Relaxed surfaces of GaAl3O6 (R-3)

Miller indices refer to the conventional cell with roughly a = 4.9 Å, c = 26.5 Å. A slab's termination, or an adsorbate's site, needn't be the most stable one. Unless it was free, the lattice is the bulk crystal's, which may come from another functional.

A (0001) slab (12 Al, 4 Ga and 24 O atoms), relaxed in r2SCAN with the first 20 atoms held:
40
Lattice="4.816 0 0 -2.408 4.1708 0 0 0 30.8587" pbc="T T F"
Ga 2.408 1.39 11.359
O 0.682 1.278 12.17
O -1.642 2.941 12.17
O 0.96 4.123 12.17
Al 0 2.781 13.021
Al 0 0 13.482
O -0.682 1.503 14.333
O 1.448 2.829 14.333
O -0.766 4.01 14.333
Ga 2.408 1.39 15.144
Al 0 2.781 15.714
O 3.152 0.091 16.555
O 0.911 1.395 16.555
O 3.161 2.684 16.555
Al 0 0 17.401
Al 2.408 1.39 17.846
O -0.744 1.299 18.693
O 1.655 2.877 18.693
O -0.911 4.166 18.693
Al 0 2.781 19.533
Al 0 0 7.718
O 0.817 1.484 7.817
O -1.531 2.721 7.817
O 0.714 4.136 7.817
Al 2.408 1.39 8.687
Al 0 2.781 8.92
O 1.635 0.079 9.935
O 3.93 1.376 9.935
O 1.659 2.715 9.935
Al 0 0 10.819
Ga 0 0 20.086
O 0.779 1.534 20.928
O -1.468 2.729 20.928
O 0.69 4.078 20.928
Al 2.408 1.39 21.93
Al 0 2.781 22.181
O 1.747 0.039 23.081
O 3.909 1.494 23.081
O 1.568 2.638 23.081
Ga 0 0 23.29

A (0001) slab (12 Al, 4 Ga and 24 O atoms), relaxed in r2SCAN:
40
Lattice="4.816 0 0 -2.408 4.1708 0 0 0 30.9839" pbc="T T F"
Al 0 0 7.694
O -0.84 1.461 7.823
O 1.563 2.713 7.823
O -0.722 4.168 7.823
Al 2.408 1.39 8.72
Ga 0 2.781 9.015
O 3.18 0.135 10.026
O 0.935 1.349 10.026
O 3.109 2.686 10.026
Al 0 0 10.915
Al 2.408 1.39 11.345
O 1.448 0.055 12.205
O 4.044 1.227 12.205
O 1.732 2.889 12.205
Ga 0 2.781 13.003
Al 0 0 13.593
O 0.744 1.483 14.424
O -1.496 2.785 14.424
O 0.752 4.074 14.424
Al 2.408 1.39 15.272
Al 0 2.781 15.712
O 1.656 0.097 16.56
O 3.904 1.386 16.56
O 1.664 2.688 16.56
Al 0 0 17.391
Ga 2.408 1.39 17.981
O 0.676 1.282 18.779
O -1.636 2.944 18.779
O 0.96 4.116 18.779
Al 0 2.781 19.639
Al 0 0 20.069
O -0.701 1.484 20.958
O 1.473 2.822 20.958
O -0.772 4.035 20.958
Ga 2.408 1.39 21.969
Al 0 2.781 22.264
O 3.13 0.003 23.161
O 0.845 1.458 23.161
O 3.248 2.709 23.161
Al 0 0 23.29

A (11-26) slab (30 Al, 10 Ga and 60 O atoms), relaxed in r2SCAN:
100
Lattice="8.3415 0 0 2.7805 9.9828 0 0 0 24.7692" pbc="T T F"
O 5.597 9.649 7.701
O 8.416 9.699 7.698
O 2.813 9.766 7.73
O 6.851 5.02 7.805
O 1.549 4.877 8.007
O 1.68 2.153 8.106
O 4.017 4.886 8.055
O 2.785 7.446 8.092
Ga 7 8.456 8.129
Al 2.775 3.61 8.239
Al 4.166 8.568 8.162
Al 9.804 8.623 8.238
O 4.05 2.184 8.329
Al 5.537 1.322 8.405
O 6.933 2.318 8.35
O 8.469 7.237 8.422
O 5.513 7.298 8.44
Ga 8.461 1.416 8.474
Al 8.317 5.225 8.564
Al 5.518 5.356 8.817
Al 2.778 0.985 8.876
Ga 2.82 5.943 9.15
O 4.303 9.039 9.914
O 2.792 3.897 10.088
O 5.616 3.94 10.15
O 8.255 4.068 10.141
O 7.084 8.821 10.097
O 9.633 8.917 10.059
Al 6.971 2.671 10.228
O 5.553 1.383 10.274
Al 8.398 7.426 10.296
O 8.287 1.359 10.434
O 4.297 6.305 10.389
O 6.898 6.351 10.39
Al 5.54 7.725 10.384
O 3.023 1.356 10.543
O 9.737 6.184 10.523
Al 4.191 2.817 10.564
Ga 2.865 9.389 11.076
Al 1.434 4.346 11.223
Al 8.303 9.837 11.308
Ga 6.926 4.887 11.53
O 6.942 2.941 12.144
O 8.449 7.911 12.065
Al 4.114 6.283 12.204
O 5.396 7.766 12.218
Al 2.774 1.281 12.303
O 1.501 2.799 12.286
O 2.902 7.796 12.261
O 6.993 0.262 12.381
O 4.129 2.75 12.389
O 1.28 0.214 12.483
Al 8.348 1.732 12.466
O 2.659 5.199 12.508
O 4.18 0.072 12.626
O 8.507 5.23 12.551
Al 9.789 6.712 12.566
O 5.453 5.085 12.704
Ga 6.976 8.108 13.239
Al 5.6 3.158 13.461
Al 4.127 8.649 13.546
Ga 2.696 3.606 13.693
Al 6.931 0.195 14.205
O 8.099 1.657 14.226
O 4.166 6.812 14.246
O 2.835 1.654 14.335
Al 8.362 5.27 14.385
O 7.004 6.644 14.379
O 9.606 6.69 14.381
Al 4.151 0.342 14.541
O 5.569 1.63 14.495
Al 5.504 5.569 14.473
O 5.648 8.927 14.628
O 8.286 9.056 14.619
O 4.27 4.078 14.711
O 6.819 4.175 14.672
O 2.769 9.098 14.682
O 1.258 3.957 14.855
Ga 2.741 7.052 15.619
Al 8.344 2.028 15.894
Al 8.385 7.64 15.952
Al 5.585 7.77 16.205
Ga 2.661 1.597 16.295
O 8.39 5.697 16.329
O 5.433 5.758 16.347
O 4.189 0.695 16.419
O 7.072 0.828 16.441
Al 5.586 1.691 16.364
Al 4.099 4.372 16.531
Al 2.786 9.386 16.53
Al 1.395 4.427 16.608
Ga 6.903 4.539 16.641
O 1.101 0.86 16.663
O 2.776 5.55 16.677
O 9.885 8.109 16.714
O 4.012 8.119 16.762
O 2.748 3.23 17.039
O 7.051 7.975 16.964
O 5.486 3.297 17.071
O 8.306 3.346 17.068

A (10-14) slab (18 Al, 6 Ga and 36 O atoms), relaxed in r2SCAN:
60
Lattice="4.816 0 0 0 10.3628 0 0 0 23.1888" pbc="T T F"
O 0.788 2.201 7.043
O 0.686 7.374 7.008
O 1.63 4.735 7.051
O 1.596 9.974 7.071
Ga 2.259 6.493 7.377
Al 2.254 1.294 7.467
Al 0.137 3.854 7.501
Al 0.123 9.054 7.453
O 3.834 0.147 7.929
O 3.327 2.789 7.957
O 3.901 5.338 8.002
O 3.359 7.984 8.001
Al 2.429 4.263 8.743
Al 2.409 9.42 8.734
Ga 4.784 1.592 8.772
Al 4.789 6.802 8.76
O 1.72 0.878 9.212
O 0.763 3.519 9.221
O 1.644 6.071 9.217
O 0.76 8.65 9.151
O 4.044 1.747 10.544
O 3.176 4.338 10.469
O 4.057 6.884 10.488
O 3.099 9.514 10.484
Al 2.405 0.94 10.902
Al 0.009 3.574 10.879
Al 2.403 6.123 10.893
Ga 4.81 8.761 10.872
O 1.445 2.38 11.564
O 0.919 5.024 11.58
O 1.489 7.576 11.609
O 0.963 10.221 11.625
Al 0.003 1.298 12.287
Ga 2.414 3.84 12.317
Al 0.005 6.478 12.296
Al 2.399 9.027 12.31
O 3.18 0.491 12.645
O 4.125 3.087 12.705
O 3.167 5.717 12.7
O 4.048 8.263 12.72
O 0.688 1.36 13.977
O 1.648 3.951 14.037
O 0.764 6.53 13.972
O 1.645 9.082 13.968
Ga 2.44 0.646 14.416
Al 2.435 5.799 14.429
Al 4.795 8.338 14.446
Al 4.815 3.181 14.455
O 3.865 4.617 15.188
O 3.323 7.263 15.186
O 3.897 9.812 15.232
O 3.39 2.091 15.26
Al 0.154 0.944 15.722
Al 2.285 3.547 15.736
Al 2.271 8.747 15.688
Ga 0.149 6.108 15.811
O 1.62 0.037 16.146
O 0.812 2.627 16.118
O 0.778 7.866 16.138
O 1.722 5.227 16.181

A (1 0 -1 10) slab (30 Al, 10 Ga and 60 O atoms), relaxed in r2SCAN:
100
Lattice="4.816 0 0 0 16.4239 0 0 0 24.8629" pbc="T T F"
O 2.737 5.911 6.689
O 0.34 14.331 6.77
O 4.484 10.971 6.854
O 1.986 2.805 7.058
Ga 0.203 12.647 7.34
Al 2.611 4.386 7.537
Al 4.553 9.426 7.574
Al 2.203 1.219 7.665
O 0.44 7.818 7.847
Ga 2.139 7.085 7.87
O 2.998 16.074 7.854
O 2.9 8.984 8.019
O 1.812 12.069 8.138
Al 4.611 15.287 8.117
O 0.588 0.704 8.2
O 4.205 3.879 8.193
Al 2.159 10.443 8.722
Al 4.667 2.254 8.757
O 1.688 5.257 8.961
O 4.031 13.545 8.958
O 0.559 9.809 9.21
O 3.043 1.686 9.282
Al 0.054 4.783 9.648
Al 2.421 12.985 9.587
O 1.445 14.553 9.577
O 3.955 6.365 9.662
Al 0.088 7.874 9.777
Ga 2.45 16.099 9.777
O 0.778 2.956 10.104
O 3.054 11.142 10.094
O 1.71 7.498 10.368
O 4.151 15.694 10.351
Al 2.462 5.756 10.659
Al 0 13.93 10.669
Al 2.396 2.472 10.812
O 3.339 4.068 10.77
Ga 4.752 10.689 10.787
O 0.94 12.31 10.771
O 1.634 0.647 11.207
O 4.059 8.786 11.171
O 0.792 5.168 11.432
O 3.171 13.3 11.372
Al 4.815 0.075 11.853
O 3.857 1.669 11.872
Al 2.411 8.284 11.859
O 1.478 9.909 11.894
Al 2.36 11.552 11.936
Ga 4.808 3.348 11.976
O 3.204 6.508 12.265
O 0.694 14.723 12.261
O 1.714 2.775 12.602
O 4.02 10.989 12.598
Al 0.048 5.945 12.927
Ga 2.416 14.15 12.887
Al 2.409 0.998 13.01
O 0.93 7.588 12.969
Al 4.813 9.213 13.004
O 3.367 15.828 12.991
O 1.616 12.329 13.431
O 4.053 4.197 13.491
O 0.774 0.426 13.656
O 3.165 8.711 13.692
O 1.468 5.187 14.092
Ga 2.471 6.808 14.076
O 3.885 13.429 14.093
Al 0.012 15.025 14.051
Al 2.408 3.568 14.194
Al 4.762 11.741 14.204
O 3.073 1.803 14.512
O 0.698 10 14.495
O 4.17 6.355 14.769
O 1.63 14.541 14.759
Ga 4.774 1.398 15.086
Al 2.32 9.623 15.086
O 3.269 11.133 15.201
Al 2.354 12.714 15.215
O 0.963 2.944 15.286
Al 4.803 4.512 15.276
O 4.181 15.811 15.581
O 1.849 7.689 15.653
O 3.193 3.952 15.905
O 0.72 12.24 15.902
Al 0.249 7.054 16.141
Al 2.557 15.243 16.106
O 1.82 0.369 16.663
Al 2.613 2.21 16.746
O 0.596 5.428 16.724
O 3.019 13.618 16.67
O 4.324 8.513 16.844
O 4.226 1.423 17.009
O 1.968 9.679 17.016
Ga 0.269 10.412 16.993
Al 0.205 16.278 17.198
Al 2.671 8.071 17.289
Al 4.613 13.111 17.326
Ga 2.205 4.85 17.523
O 0.422 14.692 17.805
O 2.74 6.526 18.009
O 2.068 3.166 18.092
O 4.487 11.586 18.173
